Relaxed structures: P42/mnm MgF2(110) on Fm-3m KCl(100)

2 cells of MgF2(110) on 2 of KCl(100), with [1-10] along [001]; the film is strained by +3.1% and −3.8% in the plane and −0.6% along its normal. The learned potential PET-MAD placed the film on the substrate, for up to three pairs of terminations. DFT then relaxed up to 6 Å on each side of the interface, with the rest of the substrate held and the rest of the film rigid, and the same atoms of each slab alone.

The interface (12 Cl, 48 F, 12 K and 24 Mg atoms), relaxed in r2SCAN+rVV10:
96
Lattice="4.4126 4.4126 0 -4.4126 4.4126 0 0 0 50.4" pbc="T T F"
Cl -0.002 0.002 7.048
Cl -0.002 4.414 7.048
K -2.207 2.208 7.074
K 2.205 2.208 7.074
Cl -2.204 2.209 10.167
Cl 2.209 2.209 10.167
K -4.405 4.418 10.166
K 0.007 4.418 10.166
Cl 0 0 13.291
K -2.206 2.206 13.291
K 2.206 2.206 13.291
Cl 0 4.413 13.291
K 0 0 16.411
Cl -2.206 2.206 16.411
Cl 2.206 2.206 16.411
K 0 4.413 16.411
Cl 0.068 0.078 19.529
Cl -0.095 4.328 19.529
K 2.112 6.535 19.545
K 2.274 2.285 19.551
K 0.221 0.243 22.603
K -0.272 4.162 22.604
Cl 2.49 2.511 22.689
Cl 1.874 6.308 22.67
F -0.033 2.197 24.614
F -2.242 4.404 24.614
F 4.117 4.143 25.638
F 0.224 4.663 25.636
Mg 1.088 1.113 25.773
Mg -1.159 3.279 25.77
F 2.437 2.463 25.922
Mg 2.171 4.402 25.872
F 1.903 6.342 25.914
Mg -0.037 6.609 25.872
F -0.037 2.197 27.126
F -2.243 4.401 27.126
F 2.169 4.403 27.819
F -0.036 6.609 27.819
F 0.199 0.226 29.093
F 1.929 1.955 29.106
Mg -0.037 2.196 29.08
F -2.003 2.437 29.108
Mg 3.269 3.295 29.107
F -0.273 4.166 29.093
Mg -2.243 4.402 29.08
Mg 1.07 5.508 29.108
F 2.169 4.401 30.368
F -0.037 6.607 30.368
F -0.037 2.196 31.061
F -2.244 4.403 31.061
Mg 1.066 1.093 32.326
F 2.408 2.439 32.328
Mg -1.14 3.299 32.326
F 4.137 4.16 32.325
Mg 2.169 4.403 32.326
F 0.202 4.645 32.328
F 1.93 6.366 32.325
Mg -0.037 6.609 32.326
F -0.037 2.195 33.592
F -2.244 4.401 33.592
F 2.169 4.403 34.285
F -0.037 6.609 34.285
F 1.93 1.954 35.55
F -0.276 4.16 35.55
F 0.202 0.233 35.552
Mg -0.037 2.196 35.55
F -2.005 2.439 35.552
Mg 3.273 3.299 35.55
Mg -2.244 4.403 35.55
Mg 1.066 5.505 35.55
F 2.169 4.401 36.816
F -0.037 6.607 36.816
F -0.037 2.196 37.509
F -2.244 4.403 37.509
Mg 1.066 1.093 38.736
Mg -1.14 3.299 38.736
F 2.405 2.433 38.784
F 4.138 4.165 38.789
Mg 2.168 4.401 38.828
F 0.199 4.639 38.784
F 1.932 6.371 38.789
Mg -0.039 6.608 38.828
F -0.032 2.199 40.023
F -2.238 4.406 40.023
F 2.163 4.397 40.794
F -0.043 6.603 40.794
Mg -0.038 2.195 41.922
Mg -2.244 4.401 41.922
F 0.232 0.258 42.125
F -1.974 2.464 42.125
F 1.899 1.924 42.154
Mg 3.273 3.298 42.212
F -0.307 4.131 42.154
Mg 1.067 5.504 42.212
F 2.182 4.412 43.334
F -0.025 6.618 43.334

The strained slab of P42/mnm MgF2(110) alone (48 F and 24 Mg atoms), relaxed in r2SCAN+rVV10:
72
Lattice="4.4126 4.4126 0 -4.4126 4.4126 0 0 0 32" pbc="T T F"
F 0.069 2.302 6.609
F -2.137 4.508 6.608
F 4.096 4.122 7.636
F 1.889 6.329 7.637
Mg 1.068 1.094 7.709
Mg -1.138 3.301 7.709
F 2.432 2.459 7.969
Mg 2.171 4.404 8.001
F 0.226 4.665 7.969
Mg -0.036 6.609 8.001
F -0.121 2.113 9.132
F -2.328 4.318 9.132
F 2.222 4.455 9.905
F 0.016 6.662 9.905
F 1.937 1.964 11.092
Mg -0.042 2.192 11.098
F -0.27 4.17 11.092
Mg -2.248 4.398 11.098
F 0.207 0.234 11.19
F -2 2.441 11.19
Mg 3.28 3.307 11.188
Mg 1.073 5.513 11.188
F 2.164 4.398 12.421
F -0.042 6.604 12.421
F -0.042 2.193 13.113
F -2.248 4.4 13.113
Mg 1.062 1.09 14.379
F 2.403 2.436 14.381
Mg -1.145 3.296 14.379
F 4.132 4.157 14.378
Mg 2.164 4.4 14.379
F 0.197 4.642 14.381
F 1.925 6.363 14.378
Mg -0.042 6.606 14.379
F -0.042 2.192 15.645
F -2.248 4.398 15.645
F 2.164 4.4 16.337
F -0.042 6.606 16.337
F 0.197 0.23 17.605
F 1.925 1.95 17.602
Mg -0.042 2.193 17.603
F -2.01 2.436 17.605
Mg 3.268 3.296 17.603
F -0.281 4.157 17.602
Mg -2.248 4.399 17.603
Mg 1.062 5.502 17.603
F 2.164 4.398 18.869
F -0.042 6.604 18.869
F -0.042 2.193 19.561
F -2.248 4.4 19.561
Mg 1.061 1.089 20.789
F 2.401 2.43 20.836
Mg -1.145 3.296 20.789
F 4.133 4.162 20.841
F 0.194 4.636 20.836
F 1.927 6.368 20.841
Mg 2.163 4.398 20.881
Mg -0.043 6.604 20.881
F -0.037 2.196 22.075
F -2.243 4.402 22.075
F 2.159 4.394 22.847
F -0.048 6.6 22.847
Mg -0.042 2.191 23.974
Mg -2.249 4.398 23.974
F 0.227 0.255 24.178
F 1.895 1.921 24.207
F -1.979 2.461 24.178
F -0.312 4.127 24.207
Mg 3.268 3.295 24.264
Mg 1.062 5.501 24.264
F 2.177 4.409 25.386
F -0.029 6.615 25.386
